Relaxed structures: P21/c BaO2H2(001) on P63mc ZnO(10-10)

2 cells of BaO2H2(001) on 6 of ZnO(10-10), with [100] along [1-210]; the film is strained by +0.2% and −3.5% in the plane and +1.8% along its normal. The learned potential PET-MAD placed the film on the substrate, for up to three pairs of terminations. DFT then relaxed up to 6 Å on each side of the interface, with the rest of the substrate held and the rest of the film rigid, and the same atoms of each slab alone.

The interface (32 Ba, 64 H, 160 O and 96 Zn atoms), relaxed in r2SCAN+rVV10:
352
Lattice="6.4641 0 0 0 15.6056 0 0 0 53.76" pbc="T T F"
O 1.613 3.217 7.013
O 4.845 3.217 7.013
O 1.613 8.418 7.013
O 4.845 8.418 7.013
O 1.613 13.62 7.013
O 4.845 13.62 7.013
Zn 1.609 5.027 7.337
Zn 4.841 5.027 7.337
Zn 1.609 10.229 7.337
Zn 4.841 10.229 7.337
Zn 1.609 15.431 7.337
Zn 4.841 15.431 7.337
Zn 3.229 2.608 7.815
Zn 6.461 2.608 7.815
Zn 3.229 7.809 7.815
Zn 6.461 7.809 7.815
Zn 3.229 13.011 7.815
Zn 6.461 13.011 7.815
O 3.225 0.644 7.942
O 6.457 0.644 7.942
O 3.225 5.846 7.942
O 6.457 5.846 7.942
O 3.225 11.047 7.942
O 6.457 11.047 7.942
O 3.231 3.235 9.771
O 6.463 3.235 9.771
Zn 3.231 5.194 9.844
Zn 6.463 5.194 9.844
O 3.231 8.436 9.771
O 6.463 8.436 9.771
Zn 3.231 10.396 9.844
Zn 6.463 10.396 9.844
O 3.231 13.638 9.771
O 6.463 13.638 9.771
Zn 3.231 15.598 9.844
Zn 6.463 15.598 9.844
O 1.615 0.644 10.721
O 4.847 0.644 10.721
Zn 1.615 2.624 10.689
Zn 4.847 2.624 10.689
O 1.615 5.846 10.721
O 4.847 5.846 10.721
Zn 1.615 7.826 10.689
Zn 4.847 7.826 10.689
O 1.615 11.048 10.721
O 4.847 11.048 10.721
Zn 1.615 13.028 10.689
Zn 4.847 13.028 10.689
Zn 1.616 0.002 12.575
Zn 4.848 0.002 12.575
O 1.616 3.228 12.575
O 4.848 3.228 12.575
Zn 1.616 5.204 12.575
Zn 4.848 5.204 12.575
O 1.616 8.43 12.575
O 4.848 8.43 12.575
Zn 1.616 10.406 12.575
Zn 4.848 10.406 12.575
O 1.616 13.632 12.575
O 4.848 13.632 12.575
O 0 0.627 13.508
O 3.232 0.627 13.508
Zn 0 2.603 13.508
Zn 3.232 2.603 13.508
O 0 5.829 13.508
O 3.232 5.829 13.508
Zn 0 7.805 13.508
Zn 3.232 7.805 13.508
O 0 11.031 13.508
O 3.232 11.031 13.508
Zn 0 13.007 13.508
Zn 3.232 13.007 13.508
Zn 0 0.002 15.374
Zn 3.232 0.002 15.374
O 0 3.228 15.374
O 3.232 3.228 15.374
Zn 0 5.204 15.374
Zn 3.232 5.204 15.374
O 0 8.43 15.374
O 3.232 8.43 15.374
Zn 0 10.406 15.374
Zn 3.232 10.406 15.374
O 0 13.632 15.374
O 3.232 13.632 15.374
O 1.616 0.627 16.307
O 4.848 0.627 16.307
Zn 1.616 2.603 16.307
Zn 4.848 2.603 16.307
O 1.616 5.829 16.307
O 4.848 5.829 16.307
Zn 1.616 7.805 16.307
Zn 4.848 7.805 16.307
O 1.616 11.031 16.307
O 4.848 11.031 16.307
Zn 1.616 13.007 16.307
Zn 4.848 13.007 16.307
Zn 1.616 0.002 18.173
Zn 4.848 0.002 18.173
O 1.616 3.228 18.173
O 4.848 3.228 18.173
Zn 1.616 5.204 18.173
Zn 4.848 5.204 18.173
O 1.616 8.43 18.173
O 4.848 8.43 18.173
Zn 1.616 10.406 18.173
Zn 4.848 10.406 18.173
O 1.616 13.632 18.173
O 4.848 13.632 18.173
O 0 0.627 19.106
O 3.232 0.627 19.106
Zn 0 2.603 19.106
Zn 3.232 2.603 19.106
O 0 5.829 19.106
O 3.232 5.829 19.106
Zn 0 7.805 19.106
Zn 3.232 7.805 19.106
O 0 11.031 19.106
O 3.232 11.031 19.106
Zn 0 13.007 19.106
Zn 3.232 13.007 19.106
Zn 0 0.002 20.972
Zn 3.232 0.002 20.972
O 0 3.228 20.972
O 3.232 3.228 20.972
Zn 0 5.204 20.972
Zn 3.232 5.204 20.972
O 0 8.43 20.972
O 3.232 8.43 20.972
Zn 0 10.406 20.972
Zn 3.232 10.406 20.972
O 0 13.632 20.972
O 3.232 13.632 20.972
O 1.616 0.627 21.905
O 4.848 0.627 21.905
Zn 1.616 2.603 21.905
Zn 4.848 2.603 21.905
O 1.616 5.829 21.905
O 4.848 5.829 21.905
Zn 1.616 7.805 21.905
Zn 4.848 7.805 21.905
O 1.616 11.031 21.905
O 4.848 11.031 21.905
Zn 1.616 13.007 21.905
Zn 4.848 13.007 21.905
Zn 4.873 0.03 23.781
O 1.644 3.205 23.772
O 4.887 3.195 23.782
Zn 1.67 5.178 23.75
Zn 4.852 5.172 23.76
O 1.617 8.435 23.785
O 4.819 8.434 23.77
Zn 1.567 10.408 23.767
Zn 4.867 10.401 23.759
O 1.571 13.621 23.779
O 4.864 13.653 23.759
Zn 1.609 15.602 23.767
O 0.031 5.824 24.59
O 3.22 11.056 24.608
Zn 3.24 13.027 24.613
O 3.229 0.616 24.666
Zn 0.04 2.549 24.71
Zn 3.258 2.59 24.717
O 3.259 5.811 24.697
Zn 3.223 7.771 24.725
Zn 6.444 7.782 24.662
O 6.445 11.051 24.732
Zn 6.422 13.028 24.749
O 0.02 0.577 24.752
Zn 0.115 5.117 26.402
Zn 3.251 10.375 26.413
Zn 3.242 0.058 26.541
O 6.356 8.382 26.535
O 3.209 13.663 26.484
O 0.118 3.15 26.577
O 3.294 3.176 26.58
Zn 3.278 5.153 26.607
O 3.238 8.397 26.64
Zn 6.38 10.349 26.621
Zn 0.031 0.085 26.691
O 6.429 13.65 26.698
Zn 1.635 12.794 27.078
O 4.987 5.593 27.377
O 1.646 5.789 27.406
Zn 4.853 7.508 27.421
Zn 1.534 7.725 27.394
O 1.619 10.927 27.405
O 4.834 0.672 27.49
Zn 4.934 2.679 27.522
O 4.768 11.021 27.465
Zn 4.749 12.962 27.514
O 1.679 0.63 27.627
Zn 1.71 2.657 27.596
H 1.672 11.677 29.082
H 0.654 0.921 29.215
H 3.814 6.648 29.326
O 1.217 8.092 29.304
H 5.993 10.593 29.325
O 4.273 13.627 29.339
O 4.483 7.337 29.449
H 3.428 13.12 29.434
O 5.035 2.933 29.507
O 1.903 3.273 29.494
H 0.513 8.749 29.486
Ba 3.346 9.691 29.451
Ba 3.436 0.678 29.702
H 5.757 2.295 29.708
Ba 0.242 5.608 29.662
O 2.047 12.233 29.791
H 1.3 2.629 29.918
O 0.477 1.014 30.172
O 5.889 10.167 30.188
Ba 0.181 14.011 30.277
H 5.679 3.6 31.023
H 5.969 11.485 31.207
H 4.857 7.367 31.563
H 2.162 7.089 31.69
O 5.928 4.058 31.854
O 1.72 6.27 31.95
Ba 3.263 4.184 31.971
O 5.972 12.11 31.984
O 2.923 9.431 32.122
H 3.656 8.786 32.162
Ba 3.323 12.063 32.152
H 4.282 14.749 32.248
H 2.282 15.346 32.229
H 3.878 1.118 32.321
O 2.99 1.513 32.267
O 2.055 14.4 32.252
O 5.099 15.248 32.389
O 4.991 7.483 32.517
Ba 0.313 9.486 32.661
Ba 0.349 1.7 32.773
Ba 0.018 5.619 33.945
Ba 0.066 13.408 34.118
O 1.726 3.614 34.259
O 1.723 11.46 34.299
H 4.646 3.421 34.59
H 3.04 4.994 34.624
O 3.968 5.286 34.636
H 4.646 11.224 34.59
H 3.04 12.797 34.624
O 3.968 13.088 34.636
O 5.091 2.568 34.72
O 5.091 10.371 34.72
Ba 3.527 0.178 34.775
Ba 3.527 7.981 34.775
O 0.917 0.248 34.943
H 2.352 3.217 34.894
O 0.917 8.05 34.943
H 2.352 11.02 34.894
H 0.121 0.197 35.527
H 0.121 8 35.527
H 3.878 2.463 35.973
H 3.878 10.265 35.973
O 3.084 2.414 36.558
H 1.653 7.247 36.61
O 3.084 10.217 36.558
H 1.653 15.05 36.61
Ba 0.472 2.485 36.72
Ba 0.472 10.288 36.72
O 5.37 0.089 36.773
O 5.37 7.892 36.773
O 0.033 5.18 36.858
H 0.963 5.465 36.873
H 5.814 7.039 36.905
O 0.033 12.983 36.858
H 0.963 13.268 36.873
H 5.814 14.842 36.905
O 2.298 6.875 37.237
O 2.298 14.678 37.237
Ba 3.962 4.856 37.453
Ba 3.962 12.659 37.453
Ba 3.663 0.952 38.748
Ba 3.663 8.755 38.748
O 5.322 2.982 38.966
O 5.322 10.784 38.966
O 1.126 1.278 39.341
H 0.197 1.567 39.334
H 1.813 3.14 39.296
O 1.126 9.081 39.341
H 0.197 9.37 39.334
H 1.813 10.943 39.296
O 2.25 3.996 39.429
O 2.25 11.799 39.429
Ba 0.685 6.385 39.482
Ba 0.685 14.187 39.482
H 5.974 3.344 39.592
O 4.538 6.315 39.647
H 5.974 11.147 39.592
O 4.538 14.118 39.647
H 3.743 6.365 40.231
H 3.743 14.167 40.231
H 1.039 4.099 40.674
H 1.039 11.902 40.674
O 0.245 4.149 41.261
H 5.273 7.119 41.316
O 0.245 11.951 41.261
H 5.273 14.921 41.316
Ba 4.098 4.076 41.426
Ba 4.098 11.879 41.426
O 2.53 6.475 41.482
O 2.53 14.278 41.482
H 4.59 1.101 41.569
O 3.658 1.382 41.561
H 2.982 7.325 41.612
H 4.59 8.903 41.569
O 3.658 9.185 41.561
H 2.982 15.127 41.612
O 5.902 7.512 41.943
O 5.902 15.315 41.943
Ba 1.11 1.722 42.091
Ba 1.11 9.525 42.091
Ba 0.841 5.572 43.515
Ba 0.841 13.375 43.515
O 2.527 3.53 43.683
O 2.527 11.333 43.683
H 3.84 4.971 44.023
H 3.84 12.774 44.023
O 5.872 2.541 44.122
H 5.432 3.406 44.118
O 4.723 5.37 44.07
O 5.872 10.344 44.122
H 5.432 11.209 44.118
O 4.723 13.173 44.07
O 1.622 0.309 44.222
Ba 4.3 0.315 44.168
O 1.622 8.112 44.222
Ba 4.3 8.118 44.168
H 3.139 3.312 44.407
H 3.139 11.115 44.407
H 0.812 0.149 44.768
H 0.812 7.952 44.768
H 2.243 7.251 45.666
H 2.243 15.053 45.666
H 4.629 2.589 45.758
H 4.629 10.392 45.758
O 6.142 7.691 46.03
O 6.142 15.494 46.03
Ba 1.27 2.304 46.078
Ba 1.27 10.106 46.078
O 3.806 2.849 46.198
O 3.806 10.652 46.198
O 0.719 4.765 46.413
O 2.744 6.811 46.37
O 0.719 12.568 46.413
O 2.744 14.614 46.37
H 1.439 5.416 46.544
H 0.368 7.204 46.502
H 1.439 13.218 46.544
H 0.368 15.007 46.502
Ba 4.671 5.322 46.748
Ba 4.671 13.125 46.748

The strained slab of P21/c BaO2H2(001) alone (32 Ba, 64 H and 64 O atoms), relaxed in r2SCAN+rVV10:
160
Lattice="6.4641 0 0 0 15.6056 0 0 0 33.6" pbc="T T F"
H 1.157 0.251 7.235
O 1.46 0.198 8.145
H 2.685 12.143 8.509
H 5.986 11.114 8.649
H 0.222 1.522 9.079
Ba 3.541 1.458 9.102
H 3.529 5.926 9.078
Ba 3.22 9.245 9.133
O 5.241 10.861 9.205
O 2.097 11.926 9.243
H 3.562 13.981 9.153
H 1.342 3.435 9.316
O 2.139 3.986 9.384
H 0.066 9.378 9.359
O 4.04 6.644 9.475
O 0.725 8.687 9.55
O 4.213 14.507 9.632
O 6.076 1.96 9.699
Ba 0.334 13.978 9.734
Ba 0.251 6.19 9.834
H 6.058 3.547 10.684
H 5.897 11.535 10.669
O 5.982 4.185 11.425
H 4.553 7.157 11.351
H 4.646 14.996 11.38
O 6.12 11.995 11.518
O 3.052 1.647 11.629
H 2.388 7.312 11.642
Ba 3.414 12.242 11.628
H 2.435 15.144 11.626
Ba 3.332 4.386 11.705
O 3.119 9.469 11.678
H 3.844 1.121 11.85
H 3.929 8.957 11.852
O 1.805 14.454 11.879
O 1.814 6.6 11.958
O 5.132 7.421 12.084
O 5.091 15.275 12.199
Ba 0.449 9.499 12.333
Ba 0.402 1.672 12.367
Ba 0.065 5.597 13.706
Ba 0.086 13.399 13.694
O 1.76 3.631 13.924
O 1.768 11.417 13.906
H 4.677 3.41 14.236
H 4.677 11.213 14.236
H 3.071 4.982 14.269
O 4 5.274 14.281
H 3.071 12.785 14.269
O 4 13.077 14.281
Ba 3.559 0.167 14.42
O 5.122 2.557 14.365
Ba 3.559 7.969 14.42
O 5.122 10.36 14.365
H 2.383 3.206 14.539
H 2.383 11.009 14.539
O 0.949 0.236 14.588
O 0.949 8.039 14.588
H 0.153 0.185 15.172
H 0.153 7.988 15.172
H 3.91 2.451 15.618
H 3.91 10.254 15.618
O 3.116 2.403 16.203
O 3.116 10.206 16.203
H 1.685 7.236 16.255
H 1.685 15.038 16.255
O 5.402 0.077 16.418
Ba 0.504 2.474 16.365
O 5.402 7.88 16.418
Ba 0.504 10.276 16.365
O 0.064 5.169 16.503
H 0.995 5.454 16.517
O 0.064 12.972 16.503
H 0.995 13.257 16.517
H 5.845 7.027 16.55
H 5.845 14.83 16.55
O 2.33 6.864 16.882
O 2.33 14.667 16.882
Ba 3.993 4.844 17.098
Ba 3.993 12.647 17.098
Ba 3.695 0.941 18.393
Ba 3.695 8.744 18.393
O 5.354 2.97 18.611
O 5.354 10.773 18.611
H 1.845 3.128 18.941
H 1.845 10.931 18.941
O 1.157 1.267 18.986
H 0.229 1.556 18.98
O 1.157 9.069 18.986
H 0.229 9.359 18.98
O 2.282 3.984 19.074
Ba 0.716 6.373 19.127
O 2.282 11.787 19.074
Ba 0.716 14.176 19.127
H 6.005 3.333 19.237
H 6.005 11.136 19.237
O 4.57 6.303 19.292
O 4.57 14.106 19.292
H 3.775 6.353 19.876
H 3.775 14.156 19.876
H 1.071 4.088 20.319
H 1.071 11.89 20.319
O 0.277 4.137 20.906
O 0.277 11.94 20.906
H 5.304 7.107 20.961
H 5.304 14.91 20.961
Ba 4.13 4.065 21.071
O 2.562 6.464 21.127
Ba 4.13 11.868 21.071
O 2.562 14.267 21.127
H 4.621 1.089 21.214
O 3.69 1.37 21.206
H 4.621 8.892 21.214
O 3.69 9.173 21.206
H 3.014 7.313 21.257
H 3.014 15.116 21.257
O 5.934 7.501 21.588
O 5.934 15.303 21.588
Ba 1.142 1.711 21.736
Ba 1.142 9.514 21.736
Ba 0.873 5.561 23.16
Ba 0.873 13.363 23.16
O 2.559 3.519 23.328
O 2.559 11.321 23.328
H 3.872 4.96 23.668
O 4.755 5.359 23.715
H 3.872 12.763 23.668
O 4.755 13.161 23.715
Ba 4.332 0.304 23.813
O 5.904 2.53 23.767
H 5.464 3.394 23.763
Ba 4.332 8.107 23.813
O 5.904 10.333 23.767
H 5.464 11.197 23.763
O 1.654 0.298 23.867
O 1.654 8.101 23.867
H 3.171 3.301 24.052
H 3.171 11.104 24.052
H 0.844 0.138 24.413
H 0.844 7.941 24.413
H 2.275 7.239 25.311
H 2.275 15.042 25.311
H 4.661 2.578 25.403
H 4.661 10.381 25.403
Ba 1.301 2.292 25.723
O 6.174 7.68 25.675
Ba 1.301 10.095 25.723
O 6.174 15.483 25.675
O 3.838 2.838 25.843
O 3.838 10.641 25.843
O 2.776 6.8 26.015
O 2.776 14.602 26.015
O 0.751 4.753 26.058
H 0.4 7.192 26.147
O 0.751 12.556 26.058
H 0.4 14.995 26.147
H 1.471 5.404 26.189
H 1.471 13.207 26.189
Ba 4.702 5.311 26.393
Ba 4.702 13.114 26.393
